Relaxed structures: Cmcm NiB(010) on I4/m Ta4N5(100)

10 cells of NiB(010) on 3 of Ta4N5(100), with [10-1] along [001]; the film is strained by +3.0% and −1.1% in the plane and −0.5% along its normal. The learned potential PET-MAD placed the film on the substrate, for up to three pairs of terminations. DFT then relaxed up to 6 Å on each side of the interface, with the rest of the substrate held and the rest of the film rigid, and the same atoms of each slab alone.

The interface (60 B, 60 N, 60 Ni and 48 Ta atoms), relaxed in r2SCAN+rVV10:
228
Lattice="4.2627 0 0 0 20.5459 0 0 0 38.4" pbc="T T F"
N 0.006 0.272 7.247
N 0.006 7.12 7.247
N 0.006 13.969 7.247
N 2.133 2.212 7.892
N 2.133 9.06 7.892
N 2.133 15.909 7.892
Ta 0.001 2.065 8.026
Ta 0.001 8.913 8.026
Ta 0.001 15.762 8.026
N 0.004 4.149 8.287
N 0.004 10.998 8.287
N 0.004 17.847 8.287
Ta 2.135 4.1 8.788
Ta 0.006 6.138 8.808
Ta 2.135 10.948 8.788
Ta 0.006 12.986 8.808
Ta 2.135 17.797 8.788
Ta 0.006 19.835 8.808
N 2.136 6.189 9.276
N 2.136 13.038 9.276
N 2.136 19.887 9.276
N 0.003 1.3 9.891
Ta 2.135 1.425 9.933
N 0.003 8.148 9.891
Ta 2.135 8.274 9.933
N 0.003 14.997 9.891
Ta 2.135 15.123 9.933
N 2.132 3.447 10.601
N 2.132 10.295 10.601
N 2.132 17.144 10.601
N 0.001 5.559 11.244
N 0.001 12.407 11.244
N 0.001 19.256 11.244
Ta 2.133 5.435 11.369
Ta 2.133 12.284 11.369
Ta 2.133 19.132 11.369
N 2.131 0.615 12.041
N 2.131 7.463 12.041
N 2.131 14.312 12.041
Ta 0 0.71 12.062
Ta 0 7.558 12.062
Ta 0 14.407 12.062
Ta 2.131 2.701 12.552
Ta 2.131 9.55 12.552
Ta 2.131 16.399 12.552
N 0 2.799 12.72
N 0 9.647 12.72
N 0 16.496 12.72
Ta 0 4.908 13.312
Ta 0 11.757 13.312
Ta 0 18.605 13.312
N 2.131 4.74 13.409
N 2.131 11.588 13.409
N 2.131 18.437 13.409
N 0 0 14.035
N 0 6.849 14.035
N 0 13.697 14.035
N 2.131 2.109 14.661
N 2.131 8.958 14.661
N 2.131 15.806 14.661
Ta 0 1.941 14.758
Ta 0 8.789 14.758
Ta 0 15.638 14.758
N 0.001 4.087 15.325
N 0 10.927 15.331
N 4.261 17.75 15.336
Ta 2.129 17.809 15.502
Ta 2.132 4.152 15.555
Ta 2.131 10.975 15.552
Ta 0 12.994 16.026
Ta 0 19.805 15.983
Ta 0 6.122 16.066
N 2.131 13.112 16.092
N 2.132 19.922 16.067
N 2.129 6.262 16.19
Ta 2.131 1.567 16.706
N 4.262 1.3 16.777
Ta 2.129 8.448 16.771
Ta 2.13 15.187 16.783
N 4.262 8.162 16.935
N 4.261 15.003 16.882
N 2.13 3.35 17.505
N 2.129 17.095 17.461
N 2.132 10.261 17.564
N 4.261 19.11 18.004
Ta 2.134 5.188 18.109
Ta 2.132 12.158 18.057
Ta 2.129 19.059 18.057
N 0.001 12.455 18.207
N 0 5.497 18.403
N 2.131 0.592 18.678
Ta 4.262 0.618 18.758
N 2.128 7.566 18.896
Ta 4.262 7.649 18.86
N 2.129 14.429 18.863
Ta 0.002 14.6 19.004
Ta 2.129 16.541 19.484
N 4.257 16.573 19.497
N 0.007 9.474 19.884
N 4.26 2.215 20.056
N 2.135 4.079 20.088
Ta 4.26 4.245 20.137
Ta 0.001 11.543 20.118
N 2.143 11.466 20.07
N 2.128 18.628 20.134
Ta 0.001 18.685 20.137
Ta 2.128 1.996 20.201
Ta 2.13 9.352 20.152
Ni 4.211 0.763 21.462
Ni 0.045 13.702 21.904
Ni 2.175 19.732 21.903
Ni 0.022 9.573 22.02
Ni 2.16 11.62 22.004
Ni 2.134 3.681 22.094
Ni 0.018 5.666 22.133
Ni 2.2 7.525 22.095
Ni 2.127 15.689 22.111
Ni 0.024 17.554 22.333
B 2.159 1.382 22.375
B 2.142 9.536 22.513
B 0.034 11.661 22.505
B 2.156 13.67 22.548
B 4.26 19.631 22.463
B 0.038 3.622 22.645
B 0.049 7.58 22.63
B 4.233 15.606 22.606
B 2.179 5.599 22.691
B 2.132 17.677 22.656
B 3.208 0.315 23.381
B 1.037 2.402 23.378
B 1.093 10.618 23.548
B 3.23 12.644 23.522
B 3.233 4.526 23.65
B 3.217 8.593 23.585
B 1.066 14.631 23.57
B 1.101 18.79 23.551
B 1.106 6.584 23.65
B 3.161 16.641 23.672
Ni 1.031 0.363 23.983
Ni 3.246 2.375 24.038
Ni 3.212 10.615 24.135
Ni 1.086 12.639 24.131
Ni 3.156 18.83 24.144
Ni 1.125 4.518 24.211
Ni 3.239 6.561 24.225
Ni 1.081 8.61 24.173
Ni 3.207 14.642 24.168
Ni 1.104 16.681 24.247
Ni 3.2 0.35 25.585
Ni 1.096 2.372 25.594
Ni 1.084 10.622 25.643
Ni 3.211 12.646 25.642
Ni 1.069 18.854 25.621
Ni 3.23 4.437 25.663
Ni 1.093 6.545 25.682
Ni 3.221 8.582 25.66
Ni 1.074 14.677 25.659
Ni 3.214 16.755 25.67
B 1.078 0.345 26.171
B 3.21 2.379 26.173
B 1.085 4.444 26.228
B 3.221 6.51 26.243
B 1.087 8.574 26.231
B 3.214 10.615 26.211
B 1.08 12.656 26.215
B 3.209 14.702 26.228
B 1.078 16.77 26.243
B 3.211 18.84 26.206
B 0.017 1.367 27.207
B 2.149 3.421 27.207
B 0.017 5.476 27.207
B 2.149 7.53 27.207
B 0.017 9.585 27.207
B 2.149 11.64 27.207
B 0.017 13.694 27.207
B 2.149 15.749 27.207
B 0.017 17.803 27.207
B 2.149 19.858 27.207
Ni 2.145 1.366 27.764
Ni 0.013 3.421 27.764
Ni 2.145 5.476 27.764
Ni 0.013 7.53 27.764
Ni 2.145 9.585 27.764
Ni 0.013 11.639 27.764
Ni 2.145 13.694 27.764
Ni 0.013 15.748 27.764
Ni 2.145 17.803 27.764
Ni 0.013 19.858 27.764
Ni 0.014 1.367 29.244
Ni 2.145 3.421 29.244
Ni 0.014 5.476 29.244
Ni 2.145 7.531 29.244
Ni 0.014 9.585 29.244
Ni 2.145 11.64 29.244
Ni 0.014 13.694 29.244
Ni 2.145 15.749 29.244
Ni 0.014 17.804 29.244
Ni 2.145 19.858 29.244
B 2.149 1.369 29.851
B 0.018 3.424 29.851
B 2.149 5.478 29.851
B 0.018 7.533 29.851
B 2.149 9.587 29.851
B 0.018 11.642 29.851
B 2.149 13.697 29.851
B 0.018 15.751 29.851
B 2.149 17.806 29.851
B 0.018 19.86 29.851
B 3.215 0.341 30.867
B 1.084 2.396 30.867
B 3.215 4.45 30.867
B 1.084 6.505 30.867
B 3.215 8.56 30.867
B 1.084 10.614 30.867
B 3.215 12.669 30.867
B 1.084 14.723 30.867
B 3.215 16.778 30.867
B 1.084 18.832 30.867
Ni 1.086 0.344 31.268
Ni 3.217 2.398 31.268
Ni 1.086 4.453 31.268
Ni 3.217 6.508 31.268
Ni 1.086 8.562 31.268
Ni 3.217 10.617 31.268
Ni 1.086 12.671 31.268
Ni 3.217 14.726 31.268
Ni 1.086 16.781 31.268
Ni 3.217 18.835 31.268

The strained slab of Cmcm NiB(010) alone (60 B and 60 Ni atoms), relaxed in r2SCAN+rVV10:
120
Lattice="4.2627 0 0 0 20.5459 0 0 0 22.4" pbc="T T F"
Ni 0.003 1.483 6.642
Ni 2.134 3.538 6.642
Ni 0.003 5.593 6.642
Ni 2.134 7.647 6.642
Ni 0.003 9.702 6.642
Ni 2.134 11.756 6.642
Ni 0.003 13.811 6.642
Ni 2.134 15.865 6.642
Ni 0.003 17.92 6.642
Ni 2.134 19.975 6.642
B 2.134 1.484 7.022
B 0.003 3.538 7.022
B 2.134 5.593 7.022
B 0.003 7.647 7.022
B 2.134 9.702 7.022
B 0.003 11.757 7.022
B 2.134 13.811 7.022
B 0.003 15.866 7.022
B 2.134 17.92 7.022
B 0.003 19.975 7.022
B 3.2 0.456 8.043
B 1.069 2.511 8.043
B 3.2 4.565 8.043
B 1.069 6.62 8.043
B 3.2 8.674 8.043
B 1.069 10.729 8.043
B 3.2 12.784 8.043
B 1.069 14.838 8.043
B 3.2 16.893 8.043
B 1.069 18.947 8.043
Ni 1.069 0.456 8.661
Ni 3.2 2.511 8.661
Ni 1.069 4.566 8.661
Ni 3.2 6.62 8.661
Ni 1.069 8.675 8.661
Ni 3.2 10.729 8.661
Ni 1.069 12.784 8.661
Ni 3.2 14.838 8.661
Ni 1.069 16.893 8.661
Ni 3.2 18.948 8.661
Ni 3.2 0.456 10.131
Ni 1.069 2.511 10.131
Ni 3.2 4.566 10.131
Ni 1.069 6.62 10.131
Ni 3.2 8.675 10.131
Ni 1.069 10.729 10.131
Ni 3.2 12.784 10.131
Ni 1.069 14.839 10.131
Ni 3.2 16.893 10.131
Ni 1.069 18.948 10.131
B 1.068 0.456 10.708
B 3.199 2.51 10.708
B 1.068 4.565 10.708
B 3.199 6.619 10.708
B 1.068 8.674 10.708
B 3.199 10.729 10.708
B 1.068 12.783 10.708
B 3.199 14.838 10.708
B 1.068 16.892 10.708
B 3.199 18.947 10.708
B 0.003 1.484 11.697
B 2.135 3.538 11.697
B 0.003 5.593 11.697
B 2.135 7.647 11.697
B 0.003 9.702 11.697
B 2.135 11.757 11.697
B 0.003 13.811 11.697
B 2.135 15.866 11.697
B 0.003 17.92 11.697
B 2.135 19.975 11.697
Ni 2.131 1.483 12.253
Ni 4.262 3.538 12.253
Ni 2.131 5.593 12.253
Ni 4.262 7.647 12.253
Ni 2.131 9.702 12.253
Ni 4.262 11.756 12.253
Ni 2.131 13.811 12.253
Ni 4.262 15.865 12.253
Ni 2.131 17.92 12.253
Ni 4.262 19.975 12.253
Ni 0 1.484 13.733
Ni 2.131 3.538 13.733
Ni 0 5.593 13.733
Ni 2.131 7.648 13.733
Ni 0 9.702 13.733
Ni 2.131 11.757 13.733
Ni 0 13.811 13.733
Ni 2.131 15.866 13.733
Ni 0 17.921 13.733
Ni 2.131 19.975 13.733
B 2.135 1.486 14.34
B 0.004 3.541 14.34
B 2.135 5.595 14.34
B 0.004 7.65 14.34
B 2.135 9.704 14.34
B 0.004 11.759 14.34
B 2.135 13.813 14.34
B 0.004 15.868 14.34
B 2.135 17.923 14.34
B 0.004 19.977 14.34
B 3.201 0.458 15.356
B 1.069 2.513 15.356
B 3.201 4.567 15.356
B 1.069 6.622 15.356
B 3.201 8.677 15.356
B 1.069 10.731 15.356
B 3.201 12.786 15.356
B 1.069 14.84 15.356
B 3.201 16.895 15.356
B 1.069 18.949 15.356
Ni 1.072 0.461 15.757
Ni 3.203 2.515 15.757
Ni 1.072 4.57 15.757
Ni 3.203 6.625 15.757
Ni 1.072 8.679 15.757
Ni 3.203 10.734 15.757
Ni 1.072 12.788 15.757
Ni 3.203 14.843 15.757
Ni 1.072 16.898 15.757
Ni 3.203 18.952 15.757

The interface (60 B, 60 N, 60 Ni and 48 Ta atoms), relaxed in r2SCAN+rVV10:
228
Lattice="4.2627 0 0 0 20.5459 0 0 0 38.4" pbc="T T F"
N 2.136 2.143 7.332
N 2.136 8.992 7.332
N 2.136 15.841 7.332
Ta 0.004 2.145 7.605
Ta 0.004 8.993 7.605
Ta 0.004 15.842 7.605
N 0.006 4.151 7.892
N 0.006 11 7.892
N 0.006 17.849 7.892
Ta 2.136 4.069 8.299
Ta 2.136 10.917 8.299
Ta 2.136 17.766 8.299
N 2.135 6.166 8.658
N 2.135 13.015 8.658
N 2.135 19.863 8.658
Ta 0.003 6.02 8.816
Ta 0.003 12.869 8.816
Ta 0.003 19.718 8.816
Ta 2.136 1.361 9.384
Ta 2.136 8.209 9.384
Ta 2.136 15.058 9.384
N 0.006 1.39 9.474
N 0.006 8.239 9.474
N 0.006 15.088 9.474
N 2.134 3.371 10.126
N 2.134 10.22 10.126
N 2.134 17.068 10.126
Ta 2.134 5.379 10.843
N 0.003 5.502 10.788
Ta 2.134 12.228 10.843
N 0.003 12.35 10.788
Ta 2.134 19.076 10.843
N 0.003 19.199 10.788
N 2.131 0.605 11.485
N 2.131 7.454 11.485
N 2.131 14.302 11.485
Ta 0 0.723 11.592
Ta 0 7.572 11.592
Ta 0 14.421 11.592
Ta 2.135 2.692 12.065
Ta 2.135 9.54 12.065
Ta 2.135 16.389 12.065
N 0.002 2.79 12.252
N 0.002 9.638 12.252
N 0.002 16.487 12.252
Ta 0 4.908 12.832
Ta 0 11.757 12.832
Ta 0 18.605 12.832
N 2.131 4.74 12.93
N 2.131 11.588 12.93
N 2.131 18.437 12.93
N 0 0 13.555
N 0 6.849 13.555
N 0 13.697 13.555
N 2.131 2.109 14.181
N 2.131 8.958 14.181
N 2.131 15.806 14.181
Ta 0 1.941 14.278
Ta 0 8.789 14.278
Ta 0 15.638 14.278
N 0 4.05 14.871
N 0 10.899 14.871
N 0 17.747 14.871
Ta 2.132 4.139 15.036
Ta 2.132 10.99 15.067
Ta 2.132 17.825 15.086
Ta 0.002 6.131 15.499
Ta 0 12.984 15.534
Ta 4.261 19.813 15.529
N 2.132 6.237 15.577
N 2.13 19.899 15.645
N 2.131 13.068 15.668
Ta 2.13 1.46 16.221
Ta 2.129 8.295 16.215
N 4.262 1.311 16.316
N 4.262 8.165 16.318
Ta 2.131 15.16 16.282
N 0 14.992 16.375
N 2.134 3.383 16.973
N 2.133 10.253 16.986
N 2.136 17.093 17.053
Ta 2.135 5.344 17.607
N 0.003 5.499 17.648
Ta 2.135 12.224 17.716
N 0.001 12.355 17.73
Ta 2.135 19.059 17.696
N 0.001 19.224 17.724
N 2.129 0.669 18.248
N 2.127 7.467 18.244
N 2.131 14.362 18.325
Ta 4.261 7.541 18.448
Ta 4.261 0.743 18.488
Ta 4.261 14.36 18.685
Ta 2.132 9.547 18.846
Ta 2.137 2.767 18.9
N 0.008 2.751 19.03
N 4.262 9.54 19.009
Ta 2.133 16.452 18.994
N 0.01 16.449 19.2
N 2.142 4.734 19.64
Ta 0.005 4.7 19.658
N 2.138 11.425 19.784
N 2.136 18.443 19.802
Ta 0.003 11.442 19.865
Ta 0.02 18.568 19.989
N 4.221 6.87 20.23
N 4.234 20.519 20.168
N 4.255 13.448 20.287
B 4.227 6.422 21.549
Ni 2.133 10.596 21.773
Ni 2.146 18.735 21.882
Ni 0.194 0.354 21.978
Ni 0.18 8.553 22.006
Ni 0.043 12.82 22.042
Ni 0.065 16.707 22.015
Ni 2.166 2.395 22.072
Ni 2.104 6.456 22.131
Ni 2.207 14.77 22.087
Ni 0.058 4.477 22.162
B 0.039 10.656 22.286
B 2.241 8.557 22.446
B 0.034 18.741 22.433
B 2.229 0.351 22.53
B 0.052 2.402 22.466
B 2.186 16.736 22.46
B 2.162 4.449 22.616
B 2.208 12.69 22.634
B 0.108 14.776 22.61
B 3.34 7.493 23.366
B 1.153 9.627 23.405
B 3.264 11.597 23.426
B 3.263 19.817 23.399
B 1.125 1.363 23.499
B 3.237 3.392 23.521
B 1.162 13.73 23.542
B 3.248 15.768 23.533
B 1.125 17.779 23.48
B 1.111 5.529 23.585
Ni 3.27 9.588 24.003
Ni 1.11 11.625 24.04
Ni 1.112 19.829 24.046
Ni 3.284 1.349 24.071
Ni 1.089 3.422 24.116
Ni 3.259 5.503 24.13
Ni 1.111 7.551 24.091
Ni 3.301 13.712 24.124
Ni 1.145 15.774 24.146
Ni 3.224 17.799 24.074
Ni 3.27 7.55 25.543
Ni 1.131 9.601 25.542
Ni 3.255 11.622 25.545
Ni 3.243 19.857 25.542
Ni 1.123 1.352 25.558
Ni 3.242 3.414 25.58
Ni 1.123 5.492 25.587
Ni 1.15 13.684 25.586
Ni 3.271 15.761 25.587
Ni 1.119 17.814 25.569
B 3.258 1.36 26.137
B 1.132 7.547 26.128
B 3.257 9.585 26.113
B 1.121 11.633 26.125
B 3.254 17.812 26.137
B 1.122 19.859 26.128
B 1.122 3.419 26.153
B 3.26 5.484 26.152
B 3.265 13.691 26.153
B 1.132 15.757 26.162
B 0.061 0.343 27.131
B 2.193 2.397 27.131
B 0.061 4.452 27.131
B 2.193 6.507 27.131
B 0.061 8.561 27.131
B 2.193 10.616 27.131
B 0.061 12.67 27.131
B 2.193 14.725 27.131
B 0.061 16.78 27.131
B 2.193 18.834 27.131
Ni 2.189 0.343 27.687
Ni 0.057 2.397 27.687
Ni 2.189 4.452 27.687
Ni 0.057 6.506 27.687
Ni 2.189 8.561 27.687
Ni 0.057 10.616 27.687
Ni 2.189 12.67 27.687
Ni 0.057 14.725 27.687
Ni 2.189 16.779 27.687
Ni 0.057 18.834 27.687
Ni 0.058 0.343 29.167
Ni 2.189 2.398 29.167
Ni 0.058 4.452 29.167
Ni 2.189 6.507 29.167
Ni 0.058 8.561 29.167
Ni 2.189 10.616 29.167
Ni 0.058 12.671 29.167
Ni 2.189 14.725 29.167
Ni 0.058 16.78 29.167
Ni 2.189 18.834 29.167
B 2.193 0.345 29.774
B 0.062 2.4 29.774
B 2.193 4.454 29.774
B 0.062 6.509 29.774
B 2.193 8.563 29.774
B 0.062 10.618 29.774
B 2.193 12.673 29.774
B 0.062 14.727 29.774
B 2.193 16.782 29.774
B 0.062 18.836 29.774
B 1.128 1.372 30.79
B 3.259 3.426 30.79
B 1.128 5.481 30.79
B 3.259 7.536 30.79
B 1.128 9.59 30.79
B 3.259 11.645 30.79
B 1.128 13.7 30.79
B 3.259 15.754 30.79
B 1.128 17.809 30.79
B 3.259 19.863 30.79
Ni 3.261 1.375 31.191
Ni 1.13 3.429 31.191
Ni 3.261 5.484 31.191
Ni 1.13 7.538 31.191
Ni 3.261 9.593 31.191
Ni 1.13 11.648 31.191
Ni 3.261 13.702 31.191
Ni 1.13 15.757 31.191
Ni 3.261 17.811 31.191
Ni 1.13 19.866 31.191
